Relaxed structures: Cs2AlGaC4O12

In Cs2AlGaC4O12, every Ga atom was replaced by Sc or In. Each began in the structure of Cs2AlGaC4O12, and the atoms and the lattice relaxed within its symmetry.

Cs2AlGaC4O12 (P-1), relaxed in rMS-RPBEl (VASP):
{"group": "P-1", "cell": {"a": 4.824, "b": 7.602, "c": 8.365, "alpha": 68.55, "beta": 89.98, "gamma": 89.75}, "sites": [["Al", "1g", 0, 0.5, 0.5], ["C", "2i", 0.0033, 0.3477, 0.2206], ["C", "2i", 0.499, 0.3466, 0.7146], ["Cs", "1a", 0, 0, 0], ["Cs", "1f", 0.5, 0, 0.5], ["Ga", "1e", 0.5, 0.5, 0], ["O", "2i", 0.0828, 0.6537, 0.6323], ["O", "2i", 0.1718, 0.6623, 0.8936], ["O", "2i", 0.2388, 0.6566, 0.3188], ["O", "2i", 0.2675, 0.3364, 0.1945], ["O", "2i", 0.3148, 0.3417, 0.6031], ["O", "2i", 0.4191, 0.3321, 0.8676]]}

Cs2ScAlC4O12 (P-1), relaxed in PBEsol (VASP):
{"group": "P-1", "cell": {"a": 4.884, "b": 7.205, "c": 8.553, "alpha": 113.13, "beta": 90.14, "gamma": 90.34}, "sites": [["Al", "1g", 0, 0.5, 0.5], ["C", "2i", 0.0055, 0.3271, 0.7619], ["C", "2i", 0.4956, 0.3367, 0.2884], ["Cs", "1a", 0, 0, 0], ["Cs", "1f", 0.5, 0, 0.5], ["O", "2i", 0.0737, 0.3325, 0.6183], ["O", "2i", 0.1927, 0.3052, 0.8603], ["O", "2i", 0.2378, 0.3332, 0.3226], ["O", "2i", 0.247, 0.6727, 0.1964], ["O", "2i", 0.318, 0.661, 0.6035], ["O", "2i", 0.4353, 0.6808, 0.863], ["Sc", "1e", 0.5, 0.5, 0]]}

Cs2ScAlC4O12 (P-1), relaxed in r2SCAN (VASP):
{"group": "P-1", "cell": {"a": 4.878, "b": 7.294, "c": 8.545, "alpha": 112.66, "beta": 90.19, "gamma": 90.17}, "sites": [["Al", "1g", 0, 0.5, 0.5], ["C", "2i", 0.0036, 0.3298, 0.7625], ["C", "2i", 0.4964, 0.3384, 0.2896], ["Cs", "1a", 0, 0, 0], ["Cs", "1f", 0.5, 0, 0.5], ["O", "2i", 0.074, 0.3363, 0.62], ["O", "2i", 0.1887, 0.3098, 0.8627], ["O", "2i", 0.2393, 0.3358, 0.3248], ["O", "2i", 0.2493, 0.6725, 0.1983], ["O", "2i", 0.3162, 0.6593, 0.6031], ["O", "2i", 0.4358, 0.68, 0.8618], ["Sc", "1e", 0.5, 0.5, 0]]}

Cs2ScAlC4O12 (P-1), relaxed in rMS-RPBEl (VASP):
{"group": "P-1", "cell": {"a": 4.952, "b": 7.565, "c": 8.65, "alpha": 112.12, "beta": 90.16, "gamma": 90.03}, "sites": [["Al", "1g", 0, 0.5, 0.5], ["C", "2i", 0.002, 0.3347, 0.7648], ["C", "2i", 0.497, 0.3423, 0.291], ["Cs", "1a", 0, 0, 0], ["Cs", "1f", 0.5, 0, 0.5], ["O", "2i", 0.0705, 0.3408, 0.6225], ["O", "2i", 0.187, 0.3171, 0.8646], ["O", "2i", 0.2426, 0.3391, 0.3276], ["O", "2i", 0.2486, 0.6707, 0.1964], ["O", "2i", 0.3149, 0.6564, 0.6039], ["O", "2i", 0.4389, 0.676, 0.8602], ["Sc", "1e", 0.5, 0.5, 0]]}

Cs2AlInC4O12 (P-1), relaxed in PBEsol (VASP):
{"group": "P-1", "cell": {"a": 4.837, "b": 7.365, "c": 8.487, "alpha": 68.27, "beta": 89.53, "gamma": 89.51}, "sites": [["Al", "1g", 0, 0.5, 0.5], ["C", "2i", 0.0057, 0.6648, 0.7659], ["C", "2i", 0.4999, 0.3366, 0.7085], ["Cs", "1a", 0, 0, 0], ["Cs", "1f", 0.5, 0, 0.5], ["In", "1e", 0.5, 0.5, 0], ["O", "2i", 0.0933, 0.3458, 0.3707], ["O", "2i", 0.1567, 0.3193, 0.118], ["O", "2i", 0.2381, 0.337, 0.6775], ["O", "2i", 0.2692, 0.677, 0.7829], ["O", "2i", 0.3172, 0.6595, 0.4046], ["O", "2i", 0.4203, 0.6885, 0.1391]]}

Cs2AlInC4O12 (P-1), relaxed in r2SCAN (VASP):
{"group": "P-1", "cell": {"a": 4.831, "b": 7.442, "c": 8.479, "alpha": 68.55, "beta": 89.51, "gamma": 89.45}, "sites": [["Al", "1g", 0, 0.5, 0.5], ["C", "2i", 0.0057, 0.6635, 0.7661], ["C", "2i", 0.4999, 0.6618, 0.2923], ["Cs", "1a", 0, 0, 0], ["Cs", "1f", 0.5, 0, 0.5], ["In", "1e", 0.5, 0.5, 0], ["O", "2i", 0.0914, 0.3478, 0.3704], ["O", "2i", 0.1584, 0.3209, 0.1186], ["O", "2i", 0.2391, 0.3389, 0.6755], ["O", "2i", 0.2682, 0.6758, 0.7844], ["O", "2i", 0.3157, 0.6578, 0.4044], ["O", "2i", 0.4227, 0.6867, 0.1398]]}

Cs2AlInC4O12 (P-1), relaxed in rMS-RPBEl (VASP):
{"group": "P-1", "cell": {"a": 4.909, "b": 7.686, "c": 8.592, "alpha": 68.87, "beta": 89.63, "gamma": 89.53}, "sites": [["Al", "1g", 0, 0.5, 0.5], ["C", "2i", 0.0059, 0.6604, 0.7675], ["C", "2i", 0.4989, 0.6583, 0.293], ["Cs", "1a", 0, 0, 0], ["Cs", "1f", 0.5, 0, 0.5], ["In", "1e", 0.5, 0.5, 0], ["O", "2i", 0.0869, 0.3506, 0.3691], ["O", "2i", 0.1595, 0.3243, 0.1194], ["O", "2i", 0.2433, 0.3427, 0.673], ["O", "2i", 0.2656, 0.6748, 0.7871], ["O", "2i", 0.3138, 0.6559, 0.4023], ["O", "2i", 0.4254, 0.6836, 0.1405]]}

Cs2AlInC4O12 (P-1), held on the lattice of Cs2AlGaC4O12, relaxed in HSE06 (VASP):
{"group": "P-1", "cell": {"a": 4.766, "b": 7.391, "c": 8.263, "alpha": 68.19, "beta": 89.96, "gamma": 89.94}, "sites": [["Al", "1g", 0, 0.5, 0.5], ["C", "2i", 0.0042, 0.667, 0.7652], ["C", "2i", 0.499, 0.6651, 0.2896], ["Cs", "1a", 0, 0, 0], ["Cs", "1f", 0.5, 0, 0.5], ["In", "1e", 0.5, 0.5, 0], ["O", "2i", 0.0995, 0.3471, 0.3716], ["O", "2i", 0.1563, 0.3161, 0.117], ["O", "2i", 0.2367, 0.3376, 0.6809], ["O", "2i", 0.2692, 0.6795, 0.781], ["O", "2i", 0.3188, 0.6615, 0.4056], ["O", "2i", 0.4146, 0.6899, 0.1352]]}

Cs2AlInC4O12 (P-1), held on the lattice of Cs2AlGaC4O12, relaxed in PBEsol (VASP):
{"group": "P-1", "cell": {"a": 4.76, "b": 7.299, "c": 8.253, "alpha": 67.95, "beta": 89.96, "gamma": 89.96}, "sites": [["Al", "1g", 0, 0.5, 0.5], ["C", "2i", 0.0044, 0.6675, 0.7651], ["C", "2i", 0.4996, 0.667, 0.289], ["Cs", "1a", 0, 0, 0], ["Cs", "1f", 0.5, 0, 0.5], ["In", "1e", 0.5, 0.5, 0], ["O", "2i", 0.1057, 0.3459, 0.3719], ["O", "2i", 0.152, 0.315, 0.1139], ["O", "2i", 0.233, 0.3351, 0.6839], ["O", "2i", 0.2726, 0.6795, 0.7772], ["O", "2i", 0.3212, 0.663, 0.4079], ["O", "2i", 0.4098, 0.6926, 0.1341]]}

Cs2AlInC4O12 (P-1), held on the lattice of Cs2AlGaC4O12, relaxed in r2SCAN (VASP):
{"group": "P-1", "cell": {"a": 4.753, "b": 7.375, "c": 8.242, "alpha": 68.23, "beta": 89.95, "gamma": 89.96}, "sites": [["Al", "1g", 0, 0.5, 0.5], ["C", "2i", 0.0048, 0.666, 0.7655], ["C", "2i", 0.4995, 0.6652, 0.2899], ["Cs", "1a", 0, 0, 0], ["Cs", "1f", 0.5, 0, 0.5], ["In", "1e", 0.5, 0.5, 0], ["O", "2i", 0.1038, 0.348, 0.3714], ["O", "2i", 0.1529, 0.3169, 0.1142], ["O", "2i", 0.2337, 0.3373, 0.6822], ["O", "2i", 0.2723, 0.6783, 0.7786], ["O", "2i", 0.3201, 0.6611, 0.408], ["O", "2i", 0.4116, 0.6907, 0.1348]]}

Cs2AlInC4O12 (P-1), held on the lattice of Cs2AlGaC4O12, relaxed in rMS-RPBEl (VASP):
{"group": "P-1", "cell": {"a": 4.824, "b": 7.603, "c": 8.365, "alpha": 68.56, "beta": 89.98, "gamma": 89.76}, "sites": [["Al", "1g", 0, 0.5, 0.5], ["C", "2i", 0.006, 0.3361, 0.2336], ["C", "2i", 0.4995, 0.3382, 0.7097], ["Cs", "1a", 0, 0, 0], ["Cs", "1f", 0.5, 0, 0.5], ["In", "1e", 0.5, 0.5, 0], ["O", "2i", 0.0979, 0.6503, 0.6294], ["O", "2i", 0.1538, 0.6807, 0.8843], ["O", "2i", 0.2363, 0.6589, 0.3198], ["O", "2i", 0.2712, 0.3221, 0.2186], ["O", "2i", 0.3194, 0.3408, 0.5941], ["O", "2i", 0.4151, 0.312, 0.8645]]}
